Relaxed structures from a DFT study of Ruddlesden-Popper Sr4Ti3O10; (001) film clamped to the lattice of SrRuO3

They can include metastable forms, forms that only their symmetry keeps from distorting, and reference structures, such as a clean host or a free molecule. Many lattices were held, and may come from another functional. Learned potentials proposed many of the starting structures, and made any amorphous part.

A crystal, started in the Ruddlesden–Popper n = 3 structure (Sr4Ti3O10), relaxed in PBEsol while clamped as a (001) film:
{"group": "Cmc2_1", "cell": {"a": 27.95, "b": 5.516, "c": 5.516}, "sites": [["O", "4a", 0, 0.0154, 0.2612], ["O", "4a", 0, 0.4848, 0.7307], ["O", "8b", 0.0696, 0.2499, 0.9958], ["O", "8b", 0.1391, 0.4979, 0.2473], ["O", "8b", 0.1391, 0.0022, 0.7429], ["O", "8b", 0.2097, 0.2501, 0.9954], ["Sr", "8b", 0.0686, 0.2502, 0.4928], ["Sr", "8b", 0.2022, 0.25, 0.4941], ["Ti", "4a", 0, 0.2497, 0.9916], ["Ti", "8b", 0.1404, 0.25, 0.9935]]}

A crystal, started in the Ruddlesden–Popper n = 3 structure (Sr4Ti3O10), relaxed in r2SCAN+rVV10 while clamped as a (001) film:
{"group": "I4/mmm", "cell": {"a": 3.91, "c": 28.0}, "sites": [["O", "4c", 0, 0.5, 0], ["O", "4e", 0, 0, 0.2906], ["O", "4e", 0, 0, 0.4305], ["O", "8g", 0, 0.5, 0.1389], ["Sr", "4e", 0, 0, 0.0685], ["Sr", "4e", 0, 0, 0.2023], ["Ti", "2b", 0, 0, 0.5], ["Ti", "4e", 0, 0, 0.3598]]}

A crystal, started in the Ruddlesden–Popper n = 3 structure (Sr4Ti3O10), relaxed in LDA while clamped as a (001) film:
{"group": "Cmce", "cell": {"a": 27.695, "b": 5.465, "c": 5.465}, "sites": [["O", "8d", 0.0696, 0, 0], ["O", "8d", 0.2099, 0, 0], ["O", "8f", 0, 0.2304, 0.2696], ["O", "16g", 0.1391, 0.247, 0.747], ["Sr", "8d", 0.0688, 0, 0.5], ["Sr", "8d", 0.2023, 0, 0.5], ["Ti", "4a", 0, 0, 0], ["Ti", "8d", 0.1404, 0, 0]]}
